Relaxed structures from a DFT study of the etch step *WOCl3 + *Cl → WOCl4(g) (the W is an adatom, and takes Cl from the terrace) on W(110) with 5.3 Cl per nm² on its terrace

They can include metastable forms and reference structures, such as a clean host or a free molecule. Learned potentials proposed many of the starting structures, and made any amorphous part.

A slab (Cl9OW65), relaxed in r2SCAN+rVV10 with the first 32 atoms held:
75
Lattice="10.9511 0 0 -3.6504 10.3248 0 0 0 22.5" pbc="T T F"
W 0.913 1.291 6
W 3.65 1.291 6
W 6.388 1.291 6
W 9.126 1.291 6
W 0 3.872 6
W 2.738 3.872 6
W 5.475 3.872 6
W 8.213 3.872 6
W -0.913 6.453 6
W 1.825 6.453 6
W 4.563 6.453 6
W 7.301 6.453 6
W -1.825 9.034 6
W 0.913 9.034 6
W 3.65 9.034 6
W 6.388 9.034 6
W 0 0 8.235
W 2.738 0 8.235
W 5.476 0 8.235
W 8.213 0 8.235
W -0.913 2.581 8.235
W 1.825 2.581 8.235
W 4.563 2.581 8.235
W 7.301 2.581 8.235
W -1.825 5.162 8.235
W 0.913 5.162 8.235
W 3.65 5.162 8.235
W 6.388 5.162 8.235
W -2.738 7.744 8.235
W 0 7.744 8.235
W 2.738 7.744 8.235
W 5.475 7.744 8.235
W 0.89 1.267 10.422
W 4.563 6.455 10.442
W -1.811 9.031 10.448
W 3.663 1.293 10.47
W 6.375 1.305 10.519
W 9.104 1.301 10.484
W -0.012 3.874 10.479
W 2.744 3.871 10.472
W 5.465 3.872 10.476
W 8.21 3.888 10.492
W -0.917 6.442 10.484
W 1.831 6.439 10.485
W 7.307 6.452 10.472
W 0.909 9.033 10.458
W 6.388 9.031 10.475
W 3.648 9.051 10.497
W 2.72 0.001 12.597
W 10.914 0.065 12.596
W -0.866 2.537 12.615
W 1.802 2.592 12.598
W 6.369 5.197 12.616
W 0.037 7.74 12.617
W 2.73 7.725 12.61
W 5.448 7.776 12.614
W 7.253 2.636 12.703
W -1.825 5.165 12.719
W 3.691 5.232 12.687
W -2.669 7.763 12.679
W 1.727 10.315 12.718
W 4.6 10.291 12.724
W 4.514 2.592 12.82
W 0.908 5.145 12.756
Cl 6.846 0.963 14.548
Cl -2.399 9.54 14.536
Cl 9.01 3.363 14.612
Cl 7.675 6.186 14.577
Cl 1.442 8.49 14.614
O 4.301 2.64 14.821
W 2.658 3.477 14.844
Cl 5.142 8.762 14.829
Cl 3.932 5.497 15.105
Cl 0.822 5.17 15.25
Cl 1.522 2.062 16.21

A slab (Cl9OW65), relaxed in r2SCAN+rVV10 with the first 32 atoms held:
75
Lattice="10.9511 0 0 -3.6504 10.3248 0 0 0 22.5" pbc="T T F"
W 0.913 1.291 6
W 3.65 1.291 6
W 6.388 1.291 6
W 9.126 1.291 6
W 0 3.872 6
W 2.738 3.872 6
W 5.475 3.872 6
W 8.213 3.872 6
W -0.913 6.453 6
W 1.825 6.453 6
W 4.563 6.453 6
W 7.301 6.453 6
W -1.825 9.034 6
W 0.913 9.034 6
W 3.65 9.034 6
W 6.388 9.034 6
W 0 0 8.235
W 2.738 0 8.235
W 5.476 0 8.235
W 8.213 0 8.235
W -0.913 2.581 8.235
W 1.825 2.581 8.235
W 4.563 2.581 8.235
W 7.301 2.581 8.235
W -1.825 5.162 8.235
W 0.913 5.162 8.235
W 3.65 5.162 8.235
W 6.388 5.162 8.235
W -2.738 7.744 8.235
W 0 7.744 8.235
W 2.738 7.744 8.235
W 5.475 7.744 8.235
W 0.898 1.261 10.422
W 9.118 1.303 10.448
W 4.565 6.454 10.442
W 3.656 1.28 10.479
W 6.379 1.282 10.484
W -0.002 3.885 10.469
W 2.735 3.877 10.473
W 5.46 3.873 10.486
W 8.213 3.868 10.458
W -0.894 6.445 10.519
W 1.829 6.443 10.477
W 7.318 6.456 10.497
W -1.809 9.017 10.484
W 0.929 9.037 10.492
W 3.648 9.039 10.472
W 6.385 9.033 10.475
W 2.68 0.029 12.615
W -0.905 2.565 12.597
W 1.843 2.563 12.598
W 7.285 2.614 12.617
W 6.374 5.15 12.61
W 2.776 7.737 12.616
W 5.515 7.729 12.614
W -3.577 10.311 12.596
W 5.478 0.002 12.719
W 8.209 0.072 12.679
W 9.15 5.066 12.718
W 3.703 5.225 12.688
W 0.067 7.716 12.703
W 8.169 7.768 12.724
W 4.548 2.571 12.756
W 0.939 5.12 12.82
Cl 9.794 0.918 14.536
Cl -1.375 6.775 14.549
Cl 7.524 4.188 14.613
Cl 3.273 9.298 14.577
Cl 0.168 9.615 14.611
W 2.392 3.666 14.844
O 1.055 4.934 14.822
Cl 6.546 7.768 14.83
Cl 3.872 5.54 15.106
Cl 4.602 2.498 15.25
Cl 1.437 2.12 16.207

A slab (Cl9OW65), relaxed in r2SCAN+rVV10 with the first 32 atoms held:
75
Lattice="10.9511 0 0 -3.6504 10.3248 0 0 0 22.5" pbc="T T F"
W 0.913 1.291 6
W 3.65 1.291 6
W 6.388 1.291 6
W 9.126 1.291 6
W 0 3.872 6
W 2.738 3.872 6
W 5.475 3.872 6
W 8.213 3.872 6
W -0.913 6.453 6
W 1.825 6.453 6
W 4.563 6.453 6
W 7.301 6.453 6
W -1.825 9.034 6
W 0.913 9.034 6
W 3.65 9.034 6
W 6.388 9.034 6
W 0 0 8.235
W 2.738 0 8.235
W 5.476 0 8.235
W 8.213 0 8.235
W -0.913 2.581 8.235
W 1.825 2.581 8.235
W 4.563 2.581 8.235
W 7.301 2.581 8.235
W -1.825 5.162 8.235
W 0.913 5.162 8.235
W 3.65 5.162 8.235
W 6.388 5.162 8.235
W -2.738 7.744 8.235
W 0 7.744 8.235
W 2.738 7.744 8.235
W 5.475 7.744 8.235
W 0.884 1.28 10.423
W 4.567 6.462 10.407
W 3.645 1.278 10.473
W 6.374 1.295 10.493
W 9.105 1.297 10.481
W 0.01 3.874 10.491
W 2.745 3.874 10.476
W 5.481 3.883 10.477
W 8.235 3.863 10.489
W -0.894 6.439 10.509
W 1.832 6.445 10.506
W 7.323 6.45 10.475
W -1.813 9.018 10.468
W 0.906 9.033 10.475
W 6.381 9.033 10.456
W 3.636 9.05 10.487
W 2.745 0.02 12.647
W 1.761 2.524 12.616
W 6.36 5.229 12.589
W 2.767 7.73 12.616
W 5.486 7.728 12.585
W -2.733 7.78 12.623
W 7.29 10.295 12.556
W 5.396 0.024 12.711
W 4.55 2.604 12.725
W 7.305 2.581 12.675
W -1.757 5.104 12.701
W 3.705 5.256 12.699
W 0.022 7.762 12.693
W 4.567 10.314 12.658
W 10.037 2.569 12.762
W 0.972 5.071 12.793
Cl 5.984 9.272 14.542
Cl 6.934 0.904 14.565
Cl 7.456 4.341 14.559
Cl -1.569 6.975 14.605
Cl 1.583 8.469 14.634
O 4.508 2.689 14.737
W 2.924 3.644 14.698
Cl 2.035 1.241 14.864
Cl 9.928 2.323 15.088
Cl 4.088 5.645 15.248
Cl 0.944 4.95 15.345

A slab (Cl9OW65), relaxed in r2SCAN+rVV10 with the first 32 atoms held:
75
Lattice="10.9511 0 0 -3.6504 10.3248 0 0 0 25" pbc="T T F"
W 0.913 1.291 6
W 3.65 1.291 6
W 6.388 1.291 6
W 9.126 1.291 6
W 0 3.872 6
W 2.738 3.872 6
W 5.475 3.872 6
W 8.213 3.872 6
W -0.913 6.453 6
W 1.825 6.453 6
W 4.563 6.453 6
W 7.301 6.453 6
W -1.825 9.034 6
W 0.913 9.034 6
W 3.65 9.034 6
W 6.388 9.034 6
W 0 0 8.235
W 2.738 0 8.235
W 5.476 0 8.235
W 8.213 0 8.235
W -0.913 2.581 8.235
W 1.825 2.581 8.235
W 4.563 2.581 8.235
W 7.301 2.581 8.235
W -1.825 5.162 8.235
W 0.913 5.162 8.235
W 3.65 5.162 8.235
W 6.388 5.162 8.235
W -2.738 7.744 8.235
W 0 7.744 8.235
W 2.738 7.744 8.235
W 5.475 7.744 8.235
W 0.89 1.267 10.423
W 4.563 6.455 10.442
W -1.811 9.031 10.449
W 3.664 1.292 10.47
W 6.375 1.305 10.52
W 9.104 1.301 10.484
W -0.011 3.874 10.478
W 2.744 3.871 10.472
W 5.465 3.872 10.476
W 8.21 3.888 10.492
W -0.917 6.442 10.484
W 1.831 6.439 10.485
W 7.307 6.453 10.471
W 0.909 9.032 10.458
W 6.388 9.031 10.475
W 3.648 9.051 10.498
W 2.72 0.001 12.598
W 10.914 0.064 12.596
W -0.865 2.537 12.615
W 1.803 2.592 12.597
W 6.369 5.196 12.617
W 0.036 7.738 12.617
W 2.73 7.725 12.61
W 5.447 7.777 12.614
W 7.252 2.636 12.704
W -1.824 5.165 12.719
W 3.692 5.232 12.687
W -2.669 7.762 12.679
W 1.727 10.315 12.719
W 4.601 10.291 12.725
W 4.515 2.592 12.82
W 0.908 5.145 12.756
Cl 6.846 0.963 14.55
Cl -2.399 9.539 14.535
Cl 9.009 3.364 14.611
Cl 7.676 6.186 14.577
Cl 1.441 8.489 14.613
O 4.301 2.64 14.821
W 2.658 3.477 14.843
Cl 5.143 8.763 14.83
Cl 3.931 5.497 15.105
Cl 0.82 5.169 15.249
Cl 1.524 2.061 16.21

A slab (Cl5W64), relaxed in r2SCAN+rVV10 with the first 32 atoms held:
69
Lattice="10.9511 0 0 -3.6504 10.3248 0 0 0 25" pbc="T T F"
W 0.913 1.291 6
W 3.65 1.291 6
W 6.388 1.291 6
W 9.126 1.291 6
W 0 3.872 6
W 2.738 3.872 6
W 5.475 3.872 6
W 8.213 3.872 6
W -0.913 6.453 6
W 1.825 6.453 6
W 4.563 6.453 6
W 7.301 6.453 6
W -1.825 9.034 6
W 0.913 9.034 6
W 3.65 9.034 6
W 6.388 9.034 6
W 0 0 8.235
W 2.738 0 8.235
W 5.476 0 8.235
W 8.213 0 8.235
W -0.913 2.581 8.235
W 1.825 2.581 8.235
W 4.563 2.581 8.235
W 7.301 2.581 8.235
W -1.825 5.162 8.235
W 0.913 5.162 8.235
W 3.65 5.162 8.235
W 6.388 5.162 8.235
W -2.738 7.744 8.235
W 0 7.744 8.235
W 2.738 7.744 8.235
W 5.475 7.744 8.235
W 0.914 1.287 10.473
W 3.671 1.293 10.475
W 6.405 1.288 10.496
W 9.12 1.3 10.473
W -0.005 3.877 10.468
W 2.739 3.866 10.468
W 5.473 3.865 10.467
W 8.209 3.893 10.467
W 4.561 6.441 10.46
W -0.938 6.453 10.476
W 1.82 6.451 10.472
W 7.285 6.458 10.494
W -1.822 9.038 10.47
W 0.905 9.038 10.473
W 3.653 9.044 10.514
W 6.382 9.036 10.498
W 10.909 0.069 12.627
W -0.91 2.6 12.619
W 1.816 2.6 12.622
W 4.504 2.603 12.626
W 7.301 2.592 12.627
W -1.778 5.143 12.648
W 0.904 5.153 12.623
W 3.655 5.162 12.624
W 0.022 7.731 12.63
W 2.751 7.672 12.634
W 2.722 0.024 12.655
W 6.348 5.175 12.657
W 5.42 7.75 12.694
W -2.69 7.782 12.7
W 1.738 10.311 12.725
W 4.603 10.318 12.753
Cl 6.802 1.114 14.573
Cl 7.842 6.005 14.564
Cl 1.46 8.508 14.599
Cl -2.41 9.562 14.584
Cl 5.14 8.841 14.858

A slab (Cl9OW65), relaxed in r2SCAN+rVV10 with the first 32 atoms held:
75
Lattice="10.9511 0 0 -3.6504 10.3248 0 0 0 25" pbc="T T F"
W 0.913 1.291 6
W 3.65 1.291 6
W 6.388 1.291 6
W 9.126 1.291 6
W 0 3.872 6
W 2.738 3.872 6
W 5.475 3.872 6
W 8.213 3.872 6
W -0.913 6.453 6
W 1.825 6.453 6
W 4.563 6.453 6
W 7.301 6.453 6
W -1.825 9.034 6
W 0.913 9.034 6
W 3.65 9.034 6
W 6.388 9.034 6
W 0 0 8.235
W 2.738 0 8.235
W 5.476 0 8.235
W 8.213 0 8.235
W -0.913 2.581 8.235
W 1.825 2.581 8.235
W 4.563 2.581 8.235
W 7.301 2.581 8.235
W -1.825 5.162 8.235
W 0.913 5.162 8.235
W 3.65 5.162 8.235
W 6.388 5.162 8.235
W -2.738 7.744 8.235
W 0 7.744 8.235
W 2.738 7.744 8.235
W 5.475 7.744 8.235
W 0.925 1.276 10.421
W 4.589 6.471 10.418
W 3.647 1.3 10.506
W 6.385 1.292 10.502
W 9.111 1.286 10.479
W -0.005 3.858 10.478
W 2.73 3.871 10.477
W 5.475 3.868 10.486
W 8.217 3.862 10.467
W -0.897 6.437 10.51
W 7.313 6.446 10.49
W 1.823 6.458 10.472
W -1.81 9.018 10.478
W 0.917 9.036 10.461
W 3.659 9.047 10.491
W 6.4 9.037 10.468
W 2.706 0 12.619
W -0.895 2.573 12.583
W 3.705 5.184 12.624
W 6.38 5.15 12.619
W 8.194 7.725 12.619
W 2.7 7.763 12.593
W -3.61 10.305 12.579
W 1.776 2.51 12.711
W 7.32 2.586 12.704
W 9.148 5.07 12.715
W 0.086 7.749 12.702
W 5.496 7.651 12.701
W 1.816 10.309 12.695
W 4.601 10.316 12.66
W 4.481 2.646 12.781
W 0.95 5.14 12.777
Cl -1.505 6.872 14.537
Cl 6.094 9.358 14.529
Cl 7.024 0.824 14.603
Cl 7.471 4.296 14.64
Cl 3.817 6.941 14.601
Cl 0.239 9.593 14.634
W 2.687 4.178 14.826
O 1.143 5.206 14.76
Cl 1.327 2.258 15.144
Cl 4.561 2.549 15.238
Cl 3.154 4.807 17.038

A slab (Cl9OW65), relaxed in r2SCAN+rVV10 with the first 32 atoms held:
75
Lattice="10.9511 0 0 -3.6504 10.3248 0 0 0 25" pbc="T T F"
W 0.913 1.291 6
W 3.65 1.291 6
W 6.388 1.291 6
W 9.126 1.291 6
W 0 3.872 6
W 2.738 3.872 6
W 5.475 3.872 6
W 8.213 3.872 6
W -0.913 6.453 6
W 1.825 6.453 6
W 4.563 6.453 6
W 7.301 6.453 6
W -1.825 9.034 6
W 0.913 9.034 6
W 3.65 9.034 6
W 6.388 9.034 6
W 0 0 8.235
W 2.738 0 8.235
W 5.476 0 8.235
W 8.213 0 8.235
W -0.913 2.581 8.235
W 1.825 2.581 8.235
W 4.563 2.581 8.235
W 7.301 2.581 8.235
W -1.825 5.162 8.235
W 0.913 5.162 8.235
W 3.65 5.162 8.235
W 6.388 5.162 8.235
W -2.738 7.744 8.235
W 0 7.744 8.235
W 2.738 7.744 8.235
W 5.475 7.744 8.235
W 0.916 1.293 10.465
W 3.664 1.287 10.464
W 6.397 1.28 10.486
W 9.105 1.298 10.468
W -0.012 3.869 10.455
W 2.734 3.855 10.456
W 5.452 3.897 10.471
W 8.194 3.87 10.473
W 1.84 6.439 10.473
W -0.912 6.456 10.474
W 4.558 6.455 10.491
W 7.295 6.466 10.481
W -1.81 9.028 10.487
W 0.933 9.024 10.492
W 3.667 9.032 10.487
W 6.404 9.056 10.45
W 0.008 0.061 12.54
W 4.553 2.527 12.638
W 1.818 2.551 12.578
W 7.24 2.634 12.585
W 0.897 5.104 12.604
W 9.102 5.211 12.593
W 0.037 7.657 12.648
W 5.526 7.769 12.638
W 1.871 10.261 12.638
W 2.758 0.003 12.722
W 10.029 2.6 12.71
W 3.63 5.062 12.723
W -2.714 7.78 12.715
W 4.563 10.324 12.745
W 6.361 5.202 12.774
W 2.694 7.711 12.796
Cl 4.389 0.881 14.623
Cl 8.391 1.916 14.605
Cl 0.61 3.401 14.595
Cl -1.378 6.71 14.585
Cl -2.479 9.701 14.597
O 2.867 7.545 14.769
W 4.509 6.728 14.858
Cl 5.335 9.074 14.867
Cl 3.429 4.637 15.159
Cl 6.564 5.168 15.203
Cl 4.778 6.985 17.194

A slab (Cl9OW65), relaxed in r2SCAN+rVV10 with the first 32 atoms held:
75
Lattice="10.9511 0 0 -3.6504 10.3248 0 0 0 25" pbc="T T F"
W 0.913 1.291 6
W 3.65 1.291 6
W 6.388 1.291 6
W 9.126 1.291 6
W 0 3.872 6
W 2.738 3.872 6
W 5.475 3.872 6
W 8.213 3.872 6
W -0.913 6.453 6
W 1.825 6.453 6
W 4.563 6.453 6
W 7.301 6.453 6
W -1.825 9.034 6
W 0.913 9.034 6
W 3.65 9.034 6
W 6.388 9.034 6
W 0 0 8.235
W 2.738 0 8.235
W 5.476 0 8.235
W 8.213 0 8.235
W -0.913 2.581 8.235
W 1.825 2.581 8.235
W 4.563 2.581 8.235
W 7.301 2.581 8.235
W -1.825 5.162 8.235
W 0.913 5.162 8.235
W 3.65 5.162 8.235
W 6.388 5.162 8.235
W -2.738 7.744 8.235
W 0 7.744 8.235
W 2.738 7.744 8.235
W 5.475 7.744 8.235
W 3.662 1.278 10.449
W 2.71 3.855 10.443
W 6.4 9.04 10.442
W 0.909 1.288 10.477
W 6.394 1.298 10.475
W 9.129 1.302 10.48
W -0.015 3.881 10.487
W 5.472 3.884 10.462
W 8.205 3.883 10.493
W -0.902 6.444 10.489
W 1.83 6.438 10.479
W 4.56 6.457 10.482
W 7.268 6.465 10.469
W -1.825 9.026 10.467
W 0.918 9.019 10.482
W 3.672 9.032 10.482
W -0.004 0.044 12.61
W 1.807 2.565 12.555
W 4.537 2.552 12.599
W 3.633 5.116 12.627
W 9.056 5.21 12.592
W 0.074 7.723 12.634
W -2.697 7.783 12.627
W 1.865 10.321 12.635
W 4.588 10.321 12.611
W 2.792 0.002 12.709
W 7.231 2.567 12.658
W 5.555 7.804 12.714
W -0.903 2.576 12.76
W 6.337 5.149 12.779
W 0.913 5.171 12.759
W 2.75 7.768 12.778
Cl 6.957 0.862 14.585
Cl 3.088 1.726 14.565
Cl -0.82 4.437 14.613
Cl -1.226 8.542 14.589
Cl 10.516 1.112 14.803
W 4.286 6.446 14.844
O 2.941 7.699 14.751
Cl 2.386 4.841 14.871
Cl 5.844 8.221 15.138
Cl 6.405 4.989 15.215
Cl 4.133 6.179 17.19
